Relaxed crystal structures

Cs5AlO4 (C2/c), relaxed in r2SCAN:
{"group": "C2/c", "cell": {"a": 10.15, "b": 12.394, "c": 8.651, "beta": 99.09}, "sites": [["Cs", "4e", 0, 0.0288, 0.25], ["Cs", "8f", 0.1493, 0.2625, 0.6476], ["Cs", "8f", 0.1801, 0.4202, 0.0204], ["Al", "4e", 0, 0.294, 0.25], ["O", "8f", 0.0697, 0.2082, 0.114], ["O", "8f", 0.1292, 0.376, 0.3563]]}

Rb5AlO4 (P21/c), relaxed in r2SCAN:
{"group": "P2_1/c", "cell": {"a": 7.966, "b": 10.312, "c": 10.64, "beta": 94.75}, "sites": [["Rb", "4e", 0.0239, 0.1616, 0.0495], ["Rb", "4e", 0.1061, 0.0342, 0.3681], ["Rb", "4e", 0.2947, 0.6561, 0.2334], ["Rb", "4e", 0.3829, 0.5299, 0.6435], ["Rb", "4e", 0.4364, 0.2095, 0.5225], ["Al", "4e", 0.2054, 0.1513, 0.7717], ["O", "4e", -0.0093, 0.1982, 0.789], ["O", "4e", 0.2141, 0.0653, 0.6252], ["O", "4e", 0.2787, 0.0498, 0.9043], ["O", "4e", 0.3409, 0.209, 0.2629]]}

Rb5AlO4 (P21/c), relaxed in r2SCAN:
{"group": "P2_1/c", "cell": {"a": 7.977, "b": 10.345, "c": 12.87, "beta": 124.64}, "sites": [["Rb", "4e", -0.0084, 0.204, 0.1514], ["Rb", "4e", 0.2346, 0.0842, 0.0225], ["Rb", "4e", 0.2601, 0.5869, 0.2186], ["Rb", "4e", 0.2916, 0.059, 0.4839], ["Rb", "4e", 0.5071, 0.7183, 0.6259], ["Al", "4e", 0.2248, 0.6019, 0.7506], ["O", "4e", -0.0036, 0.5569, 0.7407], ["O", "4e", 0.1511, 0.6747, 0.6033], ["O", "4e", 0.372, 0.7149, 0.8799], ["O", "4e", 0.3789, 0.0393, 0.2839]]}

Tl5AlO4 (P21/c), relaxed in r2SCAN:
{"group": "P2_1/c", "cell": {"a": 9.571, "b": 9.629, "c": 11.769, "beta": 125.9}, "sites": [["Tl", "4e", 0.0201, 0.2894, 0.1182], ["Tl", "4e", 0.1958, 0.0582, 0.005], ["Tl", "4e", 0.2097, 0.6497, 0.2385], ["Tl", "4e", 0.3882, 0.059, 0.5816], ["Tl", "4e", 0.5025, 0.705, 0.5944], ["Al", "4e", 0.1807, 0.5235, 0.772], ["O", "4e", 0.0004, 0.4192, 0.7217], ["O", "4e", 0.1219, 0.615, 0.6188], ["O", "4e", 0.2401, 0.6486, 0.9055], ["O", "4e", 0.3658, 0.0814, 0.3462]]}

Cs4Al2O5 (Pnma), relaxed in r2SCAN:
{"group": "Pnma", "cell": {"a": 19.25, "b": 5.681, "c": 8.488}, "sites": [["Cs", "4c", 0.0378, 0.25, 0.1294], ["Cs", "4c", 0.1631, 0.25, 0.8213], ["Cs", "4c", 0.2987, 0.25, 0.0954], ["Cs", "4c", 0.4571, 0.25, 0.8923], ["Al", "4c", 0.1773, 0.25, 0.3786], ["Al", "4c", 0.3266, 0.25, 0.627], ["O", "4c", 0.1016, 0.25, 0.4954], ["O", "4c", 0.2533, 0.25, 0.4991], ["O", "4c", 0.4069, 0.25, 0.5295], ["O", "8d", 0.1813, 0.5017, 0.2547]]}

Rb4Al2O5 (P21/c), relaxed in r2SCAN:
{"group": "P2_1/c", "cell": {"a": 5.549, "b": 7.752, "c": 18.885, "beta": 92.33}, "sites": [["Rb", "4e", 0.7398, 0.1526, 0.1654], ["Rb", "4e", 0.2377, 0.3632, 0.1998], ["Rb", "4e", 0.2584, 0.5889, 0.0497], ["Rb", "4e", 0.7726, 0.8652, 0.0326], ["Al", "4e", 0.7582, 0.6133, 0.1674], ["Al", "4e", 0.2589, 0.8829, 0.1729], ["O", "4e", 0.7514, 0.4864, 0.0908], ["O", "4e", 0.191, 0.0236, 0.1023], ["O", "4e", 0.0407, 0.7176, 0.1805], ["O", "4e", 0.5392, 0.7792, 0.1607], ["O", "4e", 0.2871, -0.0102, 0.2557]]}

Rb5AlO4 (Pnma), relaxed in r2SCAN:
{"group": "Pnma", "cell": {"a": 12.192, "b": 10.662, "c": 6.779}, "sites": [["Rb", "4c", 0.1716, 0.25, 0.0349], ["Rb", "8d", 0.0144, 0.5789, 0.2886], ["Rb", "8d", 0.2483, 0.5948, 0.979], ["Al", "4c", 0.4331, 0.25, 0.2005], ["O", "4c", 0.0671, 0.25, 0.4138], ["O", "4c", 0.4423, 0.25, 0.4656], ["O", "8d", 0.1432, 0.6127, 0.6223]]}

Rb5AlO4 (Pbca), relaxed in r2SCAN:
{"group": "Pbca", "cell": {"a": 6.752, "b": 12.242, "c": 21.387}, "sites": [["Rb", "8c", 0.0379, 0.1681, 0.1186], ["Rb", "8c", 0.7926, 0.4806, 0.0419], ["Rb", "8c", 0.7975, 0.4808, 0.2144], ["Rb", "8c", 0.4938, 0.2479, 0.0509], ["Rb", "8c", 0.473, 0.2545, 0.2052], ["Al", "8c", 0.2043, 0.43, 0.1234], ["O", "8c", 0.47, 0.4389, 0.1304], ["O", "8c", 0.0897, 0.5631, 0.1239], ["O", "8c", 0.141, 0.3578, 0.0522], ["O", "8c", 0.1138, 0.3495, 0.1884]]}

Rb5AlO4 (Pca21), relaxed in r2SCAN:
{"group": "Pca2_1", "cell": {"a": 10.84, "b": 7.582, "c": 10.928}, "sites": [["Rb", "4a", 0.1805, -0.0374, 0.055], ["Rb", "4a", 0.062, 0.0684, 0.3845], ["Rb", "4a", 0.613, 0.3497, 0.2657], ["Rb", "4a", 0.537, 0.2471, 0.6364], ["Rb", "4a", 0.2312, 0.3993, 0.5078], ["Al", "4a", 0.163, 0.1544, 0.7666], ["O", "4a", 0.2084, 0.9277, 0.7964], ["O", "4a", 0.0642, 0.1501, 0.6344], ["O", "4a", 0.0818, 0.2336, 0.9005], ["O", "4a", 0.2987, 0.2858, 0.7371]]}
